Relaxed structures from a DFT study of an N vacancy near the interface of SiO2 on Si3N4

They can include metastable forms and reference structures, such as a clean host or a free molecule. Learned potentials proposed many of the starting structures, and made any amorphous part.

A periodic cell (H11N80O75Si97, charge -4, net moment 1 μB), relaxed in HSE06:
263
Lattice="11.3 0 0 0 11.3 0 0.0291 0.0511 25.4063" pbc="T T T"
Si 1.037 7.912 0.002
O 6.289 10.091 0.133
Si 6.858 8.573 0.237
O 9.011 5.873 0.329
N 1.779 6.44 0.345
Si 3.217 9.679 0.328
N 10.708 7.828 0.43
O 10.471 10.543 0.385
O 5.01 5.844 0.744
Si 9.628 2.185 0.752
N 4.184 8.301 0.782
O 11.075 2.905 0.93
N 1.675 9.23 0.901
Si 1.142 1.987 1.098
Si 6.137 4.72 1.08
N 3.783 11.089 1.095
N 8.291 3.029 1.315
Si 5.513 10.846 1.307
Si 3.473 3.799 1.351
Si 9.999 6.567 1.42
N 6.285 0.971 1.628
O 2.553 2.507 1.677
N 5.088 3.444 1.694
N 6.618 7.882 1.785
N 9.28 0.832 1.906
N 11.202 5.47 1.995
Si 1.516 6.099 1.979
Si 10.631 11.085 1.96
Si 7.775 1.534 2.141
N 0.667 0.86 2.256
N 2.715 4.948 2.333
N 7.116 5.216 2.404
Si 5.028 8.326 2.36
Si 1.327 9.135 2.626
Si 5.512 2.095 2.729
Si 8.038 3.841 2.83
N 5.189 9.959 2.781
Si 7.389 6.861 2.945
N 9.132 7.047 2.853
N 11.008 9.72 2.901
Si 3.761 10.945 2.909
H 10.275 9.035 3.048
N 1.513 7.484 3.078
N 7.057 2.505 3.424
H 3.641 6.733 3.37
Si 10.971 4.627 3.496
N 2.384 10.14 3.548
N 4.329 1.169 3.604
N 4.384 7.368 3.611
N 0.875 3.42 3.732
N 9.483 3.849 3.747
Si 0.724 1.693 3.9
Si 2.398 4.222 3.864
H 9.736 1.698 4.372
Si 9.651 6.8 4.547
N 6.778 7.22 4.526
N 10.582 1.227 4.645
N 11.16 6.033 4.62
N 3.534 3.455 4.815
N 2.442 5.57 4.827
Si 1.396 6.844 4.753
N 1.998 1.108 4.896
Si 3.571 1.821 5.076
Si 5.201 7.084 5.11
N 8.554 5.593 5.23
Si 1.926 10.694 5.175
H 7.449 2.468 5.262
Si 8.09 9.594 5.416
Si 9.085 4.027 5.495
N 9.12 8.022 5.611
Si 7.818 6.916 5.923
N 0.444 10.339 5.897
Si 10.451 0.236 6.014
N 8.137 2.72 5.967
N 4.903 5.599 5.976
Si 3.402 4.767 6.076
H 5.599 10.742 6.109
N 1.859 7.711 6.169
N 3.126 10.165 6.261
N 8.948 10.886 6.254
H 10.96 4.926 6.385
N 4.985 8.225 6.407
N 4.254 1.558 6.62
N 10.324 4.175 6.612
Si 3.344 8.524 6.745
Si 4.429 11.151 6.883
N 7.345 9.362 7.279
N 2.205 5.167 7.385
Si 5.847 5.28 7.395
N 6.977 6.645 7.366
N 10.866 0.654 7.607
Si 7.576 2.469 7.581
N 6.225 3.603 7.617
Si 0.643 10.533 7.634
Si 1.836 6.799 7.697
Si 6.215 8.223 7.72
Si 8.107 10.812 7.735
N 6.97 0.859 7.897
Si 4.676 2.746 7.954
Si 10.363 3.711 8.236
N 1.867 0.269 8.303
N 3.186 7.687 8.269
N 0.658 3.076 8.359
N 9.069 2.617 8.498
N 4.456 10.825 8.561
Si 0.677 1.424 8.663
Si 1.981 4.065 8.666
N 4.947 5.57 8.82
N 3.303 3.123 8.941
N 0.615 7.143 8.881
Si 5.79 0.478 9.138
N 8.964 10.969 9.233
Si 0.654 8.838 9.288
N 10.294 4.955 9.429
Si 4.315 7.032 9.404
N 5.602 8.197 9.406
N 5.284 2.013 9.535
H 9.376 5.369 9.531
Si 2.941 11.011 9.518
Si 9.536 1.325 9.589
H 5.275 4.977 9.571
N 2.089 9.567 10.043
N 1.694 4.934 10.136
Si 0.268 5.882 10.095
N 11.165 1.253 10.164
N 6.447 10.712 10.301
Si 3.794 2.277 10.39
N 3.068 0.829 10.745
Si 8.049 11.14 10.661
H 8.923 7.359 10.788
N 11.089 8.899 10.795
Si 5.816 9.208 10.78
N 8.411 1.522 10.889
N 3.854 6.534 11.007
Si 2.909 5.051 11.321
Si 1.293 9.415 11.539
Si 10.078 7.783 11.599
N 3.716 3.552 11.684
N 11.179 6.426 11.728
Si 0.641 1.28 11.766
O 6.972 8.765 11.891
N 4.452 9.193 11.917
Si 3.754 7.664 12.292
N 8.577 10.797 12.282
N 0.871 10.787 12.385
Si 8.855 1.228 12.5
N 2.072 8.109 12.505
O 2.194 5.489 12.741
N 10.423 1.679 12.777
Si 1.131 6.709 12.884
O 5.647 4.688 12.996
Si 7.312 9.962 12.973
N 5.969 11.071 13.071
N 9.625 8.297 13.196
Si 4.445 3.578 13.258
Si 4.499 10.254 13.308
H 10.05 9.208 13.355
O 7.774 1.755 13.626
O 5.169 2.219 13.711
N 4.687 7.038 13.732
O 3.204 11.134 13.677
O 7.507 6.75 13.805
Si 6.051 5.973 13.877
Si 1.607 10.875 13.871
Si 6.324 1.16 13.979
Si 0.061 2.008 14.101
O 1.027 3.296 14.357
Si 8.442 7.977 14.391
O 0.74 6.941 14.473
O 3.518 3.865 14.633
N 7.514 9.418 14.617
O 0.859 0.703 14.742
O 1.387 9.545 14.786
N 4.795 9.522 14.902
Si 4.468 7.897 15.204
O 10.242 2.286 15.287
O 6.278 5.232 15.322
Si 1.46 8.077 15.398
O 6.316 0.511 15.497
Si 2.186 3.4 15.454
Si 6.235 10.164 15.588
O 2.976 7.625 15.735
O 9.14 7.741 15.849
O 2.411 1.978 16.291
O 5.514 7.394 16.379
O 1.552 4.449 16.596
Si 6.312 6.021 16.709
Si 10.26 2.038 16.837
O 10.447 5.781 16.857
O 0.825 8.225 16.897
O 8.774 1.557 17.213
Si 9.281 6.843 17.174
O 6.162 9.94 17.23
Si 1.681 0.93 17.341
O 0.077 0.994 17.352
O 7.784 6.223 17.367
Si 0.188 4.7 17.455
O 1.969 10.598 17.481
O 10.6 3.379 17.666
O 5.504 5.096 17.727
Si 1.227 9.265 18.073
O 4.708 2.766 18.386
Si 7.985 1.767 18.575
O 7.29 3.23 18.649
O 9.656 7.58 18.595
Si 5.851 10.744 18.593
O 6.85 0.675 18.727
O 2.28 1.545 18.736
Si 5.816 3.894 18.728
O 4.402 0.141 18.778
O 11.121 9.727 18.754
O 0.532 5.189 18.953
Si 3.835 1.619 19.124
O 2.085 8.41 19.207
Si 9.991 8.869 19.524
O 9.041 1.466 19.753
O 8.577 9.602 19.782
O 6.048 9.812 19.922
O 5.722 4.617 20.165
O 3.814 6.556 20.205
Si 0.723 4.984 20.529
Si 2.491 7.476 20.484
O 3.911 2.098 20.671
O 1.824 3.81 20.713
Si 7.373 9.817 20.855
O 1.32 6.441 20.98
O 10.59 8.731 21.047
Si 4.816 5.599 21.067
Si 8.961 0.954 21.275
O 10.653 4.526 21.323
Si 3.109 3.225 21.501
O 7.656 11.29 21.529
O 10.231 11.331 21.638
O 2.882 8.448 21.731
O 3.977 4.521 21.945
O 5.778 6.517 21.953
O 7.279 8.662 21.988
O 8.962 2.37 22.063
Si 10.835 9.923 22.154
O 1.114 10.229 22.362
Si 10.051 3.511 22.481
O 2.645 2.439 22.808
Si 6.806 7.359 22.866
O 11.294 2.638 23
Si 2.182 9.181 22.985
O 8.07 6.414 23.246
O 10.148 9.445 23.523
Si 1.406 2.904 23.712
O 9.334 4.289 23.695
O 1.439 4.582 23.749
O 1.269 8.127 23.808
O 3.662 6.486 23.998
O 3.207 9.811 24.072
Si 8.324 5.315 24.436
N 6.101 7.741 24.366
Si 2.521 5.466 24.604
H 9.527 1.737 24.787
O 1.498 1.848 24.928
O 6.927 4.692 25
Si 4.703 7.105 25.122
Si 9.951 9.234 25.121
O 3.317 4.188 25.197
O 8.422 8.841 25.292

A periodic cell (H22N161O150Si194, charge +3), relaxed in HSE06:
527
Lattice="11.3 11.3 0 -11.3 11.3 0 0.0291 0.0511 25.4063" pbc="T T T"
O 6.29 10.174 0.133
Si -4.428 8.627 0.247
Si 6.872 8.665 0.199
O -4.989 10.15 0.159
Si -8.078 9.731 0.314
Si 3.204 9.74 0.303
O -0.818 10.593 0.329
N 1.789 17.778 0.344
O -2.29 5.887 0.371
N 1.799 6.471 0.358
N -0.579 7.866 0.444
O 10.499 10.598 0.366
O -2.31 17.22 0.366
N -0.577 19.19 0.43
Si -1.67 2.247 0.748
Si -1.674 13.582 0.697
O 5.001 5.963 0.81
N -7.104 8.368 0.821
N 4.195 8.379 0.797
O 5.005 17.221 0.806
N 1.675 9.264 0.883
N 1.68 20.574 0.893
O -0.225 2.944 1.009
O -0.224 14.27 0.958
Si 1.147 2.027 1.106
N -7.523 11.144 1.107
N 3.772 11.146 1.103
Si 1.147 13.343 1.072
Si -5.188 16.123 1.091
Si 6.135 16.093 1.095
N -3.01 3.08 1.335
Si 3.475 3.833 1.34
Si -5.788 10.912 1.297
Si 5.499 10.916 1.294
N -3.016 14.425 1.299
Si 3.484 15.137 1.334
Si -1.287 6.606 1.41
Si -1.271 17.923 1.373
N -5.042 12.349 1.638
N 6.269 12.324 1.67
O -8.742 13.845 1.709
O 2.546 13.861 1.707
N -6.212 14.838 1.75
N 5.089 14.81 1.742
N -4.667 7.964 1.837
N 6.655 8.021 1.809
N -2.04 12.203 1.839
Si -0.691 11.137 1.878
Si 10.626 11.132 1.918
N 9.27 12.169 1.917
N -0.093 5.496 2.017
Si 1.52 6.134 1.975
N -0.096 16.827 2.006
Si 1.533 17.444 1.963
Si -3.535 12.917 2.076
Si 7.772 12.891 2.13
N 0.66 12.198 2.222
N 0.671 0.89 2.283
Si 5.037 8.413 2.33
N 2.719 16.278 2.34
N 2.714 4.966 2.354
N -4.184 5.277 2.447
Si -6.261 8.416 2.378
N -4.206 16.63 2.463
Si 1.286 9.189 2.571
Si 1.315 20.494 2.585
Si -5.789 13.469 2.735
Si 5.508 13.457 2.746
Si -3.269 3.888 2.84
N 5.187 10.036 2.815
N -6.092 10.055 2.816
Si -3.28 15.213 2.804
N -2.141 7.096 2.904
H -1.043 9.066 2.939
N -0.33 9.781 2.853
Si -7.539 11.016 2.893
Si 3.738 11.015 2.889
Si -3.868 18.275 2.879
N -2.143 18.439 2.87
H -0.999 20.325 2.869
N -0.316 21.075 2.906
Si -3.895 6.92 2.951
N 1.471 7.542 3.089
N 1.468 18.846 3.083
H 3.82 6.696 3.394
N -4.232 13.87 3.421
Si -0.324 15.926 3.447
Si -0.322 4.591 3.462
N -8.911 10.173 3.54
N 2.365 10.18 3.512
N 7.059 13.847 3.454
H 3.648 18.164 3.466
N 4.542 7.369 3.626
N -7.002 12.568 3.641
N 4.293 12.551 3.646
N -6.894 7.487 3.696
N 0.861 14.735 3.743
N -1.817 15.17 3.726
N 0.883 3.407 3.781
N -1.799 3.803 3.766
Si 0.68 13.004 3.824
Si 2.369 15.537 3.835
Si 0.723 1.68 3.897
Si 2.382 4.235 3.86
H -1.626 13.069 4.011
H -1.561 1.699 4.277
Si -1.638 6.699 4.534
N -0.858 12.606 4.463
Si -1.685 18.009 4.491
N -4.46 7.359 4.583
N -0.176 17.313 4.649
N -0.751 1.23 4.66
N 2.444 5.674 4.735
N -0.14 5.957 4.654
Si 1.326 6.891 4.718
N 2.386 16.954 4.736
Si 1.331 18.217 4.718
N 6.929 7.69 4.755
N 1.927 12.444 4.9
N 3.425 3.508 5.009
N -9.335 12.399 4.967
N 3.429 14.819 4.971
N -2.846 5.532 5.126
Si -9.369 10.677 5.132
Si 1.836 10.719 5.075
Si -7.769 13.144 5.117
Si 3.495 13.157 5.094
N -2.938 16.815 5.074
Si -6.04 7.193 5.151
Si 5.232 7.22 5.17
H -3.885 13.723 5.207
H 7.423 13.767 5.186
Si -2.276 15.278 5.434
Si -2.252 4.002 5.478
Si 8.056 9.06 5.676
N 0.282 10.413 5.667
N 8.632 10.677 5.72
Si 10.266 11.266 5.704
N -2.029 7.762 5.848
Si -1.046 11.612 5.781
N -2.082 19.123 5.774
N 0.373 21.554 5.784
Si -3.504 6.827 5.924
Si 3.315 16.273 5.936
Si 3.308 4.969 5.964
N 4.904 5.644 5.997
N -3.236 13.98 5.96
N 8.059 13.999 5.964
N 4.869 16.955 6.015
Si -3.448 18.016 6.047
N 1.768 7.654 6.229
N 2.972 10.117 6.242
N 1.879 18.995 6.204
N -8.21 10.128 6.287
N -2.398 10.678 6.28
H 5.436 10.684 6.306
H -0.49 16.331 6.337
H -5.71 10.64 6.416
H -0.497 5.011 6.465
N 4.903 8.239 6.514
N -6.208 8.261 6.55
N -1.174 15.651 6.649
N -1.149 4.28 6.723
N -7.09 12.817 6.676
N 4.128 12.825 6.687
Si -7.903 8.5 6.795
Si 3.215 8.498 6.794
Si -2.005 9.076 6.884
Si 4.189 11.114 6.934
Si -6.969 11.124 6.969
N 7.295 9.271 7.238
Si 7.875 10.89 7.344
N -0.582 12.155 7.315
N 2.214 5.095 7.355
N -4.291 6.532 7.4
Si 0.34 10.641 7.374
N 2.307 16.446 7.361
Si -5.525 16.528 7.44
Si 5.787 16.563 7.431
N -4.341 17.847 7.444
N 10.427 11.516 7.543
Si 7.443 13.785 7.531
Si 0.479 21.557 7.508
Si -3.816 13.777 7.557
Si 1.768 6.725 7.745
N -5.228 14.825 7.656
N 6.042 14.822 7.653
Si 1.877 18.067 7.705
Si 6.149 8.118 7.758
N -3.591 9.147 7.752
Si -3.314 10.882 7.766
Si -4.951 8.118 7.857
N -0.543 9.278 7.945
N 6.79 12.132 7.868
N -4.495 12.171 7.934
N -9.729 11.465 8.12
N 1.623 11.517 8.13
Si -6.619 13.825 8.081
Si 4.66 13.821 8.084
N 0.592 14.47 8.242
Si -1.039 15.11 8.228
N 0.508 2.956 8.297
Si -1.085 3.716 8.3
N 3.111 7.637 8.316
N 9.221 11.281 8.325
N 3.192 18.973 8.316
Si 0.527 12.803 8.396
Si 0.383 1.296 8.488
N -2.41 2.647 8.521
N -2.36 14.032 8.507
Si 1.89 3.953 8.596
N 4.2 10.782 8.647
Si 1.975 15.354 8.626
N -7.067 10.889 8.696
N 4.851 5.502 8.826
N -8.05 14.353 8.841
N 3.283 14.383 8.909
N 4.914 16.837 8.857
N 0.615 18.306 8.88
N 0.54 6.919 8.951
Si 5.652 11.597 9.141
N -2.408 11.167 9.193
Si 0.229 8.589 9.292
Si -5.616 11.694 9.257
Si 0.546 19.987 9.256
Si -6.977 7.014 9.449
Si 4.256 6.98 9.413
N 5.611 8.102 9.401
Si -8.669 11.034 9.411
Si 2.578 10.96 9.416
N -5.665 8.148 9.465
Si 9.202 12.583 9.533
N -1.061 16.216 9.547
N -1.07 4.767 9.647
Si -1.881 12.766 9.578
H -6.083 16.247 9.59
H 5.29 16.277 9.613
N 5.097 13.076 9.688
N -6.214 13.174 9.724
N 1.692 9.533 9.836
N -0.418 1.037 9.986
H -1.981 4.975 10.028
N -9.37 9.563 9.955
N -0.2 12.593 9.959
N 1.678 4.763 10.129
N 1.727 16.164 10.139
Si 0.277 17.08 10.147
Si 0.238 5.709 10.217
N 6.549 10.567 10.153
H -1.859 16.102 10.155
N -4.814 10.658 10.297
Si -7.758 13.618 10.396
Si 3.582 13.571 10.429
N -8.982 12.357 10.608
Si -3.228 11.192 10.688
N 2.419 12.28 10.654
Si -5.396 9.144 10.844
Si 5.977 9.063 10.764
H -2.421 18.459 10.819
N -0.282 20.076 10.784
N -0.39 8.682 10.886
N 8.222 12.774 10.903
N 3.854 6.48 11.003
N -2.845 12.892 10.972
N 3.87 17.799 11.037
H -2.474 7.019 11.053
Si 0.61 0.851 11.349
Si 2.906 5.007 11.318
Si 2.942 16.324 11.344
Si 1.176 9.222 11.439
Si 7.274 11.417 11.418
Si 0.647 12.174 11.364
Si 1.274 20.56 11.489
Si -1.247 18.904 11.567
N -7.656 14.771 11.694
N 3.68 14.769 11.72
N -0.095 6.268 11.844
Si -1.308 7.542 11.781
O 7.228 8.73 11.813
N 4.613 9.15 11.829
N -0.108 17.631 11.786
O -4.202 8.761 11.909
N -6.785 9.171 11.914
N 0.946 10.686 12.239
N -2.57 10.787 12.243
Si -7.489 7.645 12.323
Si 3.807 7.654 12.265
N -10.375 10.706 12.278
N 8.706 10.885 12.307
N 2.092 8.054 12.372
Si 9.138 12.572 12.407
N 2.079 19.345 12.425
N -0.491 1.702 12.517
Si -2.206 12.504 12.492
N -0.494 12.928 12.584
O 2.251 5.431 12.749
N 6.076 11.399 12.69
O 2.211 16.726 12.757
Si 1.2 6.651 12.923
O -5.72 16.005 12.929
O 5.586 16.076 12.928
Si 1.175 17.952 12.917
Si 8.138 9.49 12.954
Si -3.831 9.95 13.004
N -5.186 11.068 13.02
Si 4.748 10.33 13.124
Si -6.807 14.808 13.246
N -1.824 19.565 13.158
N -1.667 8.175 13.326
Si -6.653 10.242 13.312
Si 4.509 14.888 13.297
O 3.334 11.073 13.374
H -1.089 8.982 13.533
O -8.023 11.103 13.476
O 8.055 13.183 13.479
O -3.272 12.992 13.642
O -5.927 13.516 13.575
H -1.046 20.067 13.595
N 4.71 7.08 13.691
Si 1.771 10.773 13.722
N -6.621 7.071 13.752
Si -9.585 10.793 13.786
O 5.421 13.66 13.779
Si -5.269 5.984 13.918
O -3.824 6.768 13.889
Si -4.785 12.458 13.941
Si 6.583 12.585 13.867
Si -5.325 17.213 13.91
O -3.809 17.923 13.869
Si 0.109 1.965 14.102
Si 0.141 13.213 14.128
O 1.108 3.205 14.25
O 1.081 14.507 14.305
O 0.928 6.933 14.502
Si -2.869 7.954 14.528
O -10.327 11.977 14.535
O 1.114 11.983 14.509
O 0.755 18.271 14.462
O 3.567 3.731 14.591
N 7.691 9.323 14.605
N -3.715 9.452 14.649
O 3.538 15.092 14.611
Si -2.9 19.059 14.581
O 1.499 9.503 14.65
N 5.042 9.63 14.695
O 1.433 20.796 14.678
N -6.433 9.568 14.899
O -1.103 2.087 15.134
Si 4.615 8.027 15.131
Si -6.776 7.941 15.238
O -1.056 13.296 15.185
O -5.095 5.183 15.32
O 6.646 11.789 15.267
O -5.172 16.471 15.343
Si 2.224 3.338 15.445
Si 1.595 8.102 15.43
Si 1.505 19.375 15.436
Si 6.435 10.194 15.523
O -4.884 11.849 15.453
Si 2.221 14.64 15.47
Si -4.992 10.213 15.634
O 3.154 7.822 15.746
O 3.023 18.965 15.746
O -2.001 18.934 15.873
O -2.171 7.779 15.966
O 5.716 7.479 16.229
O -8.906 13.21 16.242
O -5.692 7.409 16.338
O 2.404 13.218 16.281
O 1.581 4.437 16.489
O 1.609 15.738 16.532
Si -1.056 1.981 16.748
Si -4.971 5.985 16.718
Si -4.983 17.321 16.706
O -0.785 5.823 16.841
Si -1.03 13.208 16.792
O 0.904 8.244 16.867
O -0.783 17.015 16.872
O 0.829 19.556 16.878
O 6.217 10.032 17.127
O 8.759 12.872 17.149
O 0.086 0.952 17.223
Si -1.997 6.808 17.245
O -5.125 9.996 17.241
O -2.53 12.853 17.192
O -3.478 6.125 17.327
O 0.107 12.173 17.256
O -3.468 17.466 17.267
Si -1.945 18.044 17.251
O -0.678 3.372 17.417
Si 0.226 4.694 17.398
Si -9.61 12.213 17.375
Si 1.713 12.185 17.392
Si 0.26 15.925 17.447
O -9.323 10.589 17.484
O 2.021 10.567 17.496
O -0.606 14.584 17.479
O 5.474 16.433 17.744
O -5.814 16.518 17.786
Si 1.255 9.249 18.106
Si 1.241 20.561 18.106
O -6.629 14.145 18.376
O 4.697 14.101 18.389
Si 5.872 10.786 18.545
Si 7.994 13.114 18.541
Si -5.453 10.802 18.62
Si -3.323 13.123 18.561
O -4.026 14.589 18.555
O 7.29 14.568 18.583
O -1.608 18.813 18.636
O -1.642 7.523 18.664
O -0.181 9.681 18.72
O -6.908 11.498 18.74
O 4.419 11.474 18.703
O -4.462 12.04 18.72
O 6.87 12.01 18.671
O -9.035 12.892 18.725
Si -5.498 15.249 18.737
Si 5.813 15.222 18.741
O -0.186 21 18.738
O 2.282 12.855 18.752
O 0.557 5.057 18.918
O 0.563 16.357 18.95
Si 3.852 12.938 19.134
Si -7.467 12.972 19.126
O 2.113 8.389 19.202
O 2.109 19.695 19.19
Si -1.311 8.857 19.544
Si -1.296 20.143 19.545
O 8.579 9.556 19.75
O -2.263 12.85 19.739
O 9.065 12.818 19.701
O -2.726 9.595 19.776
O 6.067 9.819 19.836
O -5.255 9.861 19.928
O 3.829 6.547 20.23
O -5.555 15.922 20.194
O 5.759 15.934 20.179
O 3.845 17.86 20.223
Si 0.726 4.956 20.517
Si 2.5 7.458 20.489
Si 0.749 16.26 20.545
Si 2.518 18.768 20.483
O -7.383 13.412 20.675
O 3.939 13.388 20.681
O 1.832 3.802 20.75
Si 7.372 9.831 20.807
O 1.852 15.1 20.757
O 1.303 6.43 20.923
Si -3.923 9.849 20.856
O 1.326 17.739 20.933
Si 4.829 5.596 21.099
O -0.688 8.76 21.05
Si 4.851 16.908 21.091
O -0.684 20.044 21.055
Si 8.968 12.286 21.226
O -0.652 4.529 21.312
Si -2.337 12.301 21.259
O -0.636 15.849 21.335
O 7.666 11.311 21.448
Si 3.124 3.228 21.529
O -3.632 11.328 21.503
Si 3.154 14.524 21.522
O -1.064 11.372 21.614
O 10.24 11.359 21.585
O 2.87 8.447 21.73
O 2.883 19.76 21.723
O 3.99 4.523 21.983
O -5.505 6.53 21.995
O 5.781 6.52 21.996
O -4.03 8.708 22.005
O 7.248 8.704 21.968
O 8.957 13.686 22.042
O 4.015 15.824 21.967
Si -0.465 9.967 22.138
O -2.339 13.706 22.073
Si -0.447 21.27 22.125
O -10.171 10.274 22.358
O 1.112 10.267 22.376
Si -1.269 3.532 22.472
Si -1.257 14.846 22.487
O -8.652 13.742 22.835
O 2.673 13.748 22.831
Si -4.484 7.404 22.876
Si 6.805 7.407 22.853
O -0.031 2.666 23.03
Si -9.105 9.219 22.96
Si 2.178 9.208 22.964
O -0.016 13.98 23.03
O -3.211 6.483 23.293
O -3.217 17.795 23.277
O -1.167 9.461 23.502
O -1.147 20.8 23.502
Si 1.394 2.922 23.701
O -1.988 4.306 23.703
Si 1.417 14.236 23.685
O -1.979 15.631 23.717
O 1.448 4.599 23.78
O 1.275 8.145 23.8
O 1.462 15.917 23.751
O 1.277 19.467 23.796
O 3.671 6.538 24.012
O 3.681 17.846 24.022
O -8.083 9.835 24.073
O 3.208 9.834 24.065
Si -2.972 5.354 24.441
N -5.185 7.79 24.399
N 6.11 7.805 24.378
Si -2.981 16.673 24.432
Si 2.537 5.496 24.591
Si 2.545 16.803 24.582
H -1.774 13.143 24.736
H 9.548 13.089 24.791
O 1.508 13.198 24.929
O 1.484 1.888 24.952
O -4.374 4.752 25.039
O -4.389 16.09 25.04
Si -6.585 7.162 25.143
Si 4.704 7.175 25.116
Si -1.342 9.265 25.088
Si -1.332 20.596 25.081
O 3.369 4.244 25.204
O 3.354 15.539 25.196
O 8.445 8.921 25.331
Si 1.073 7.986 25.386
O -2.855 8.88 25.366
Si 1.083 19.303 25.382
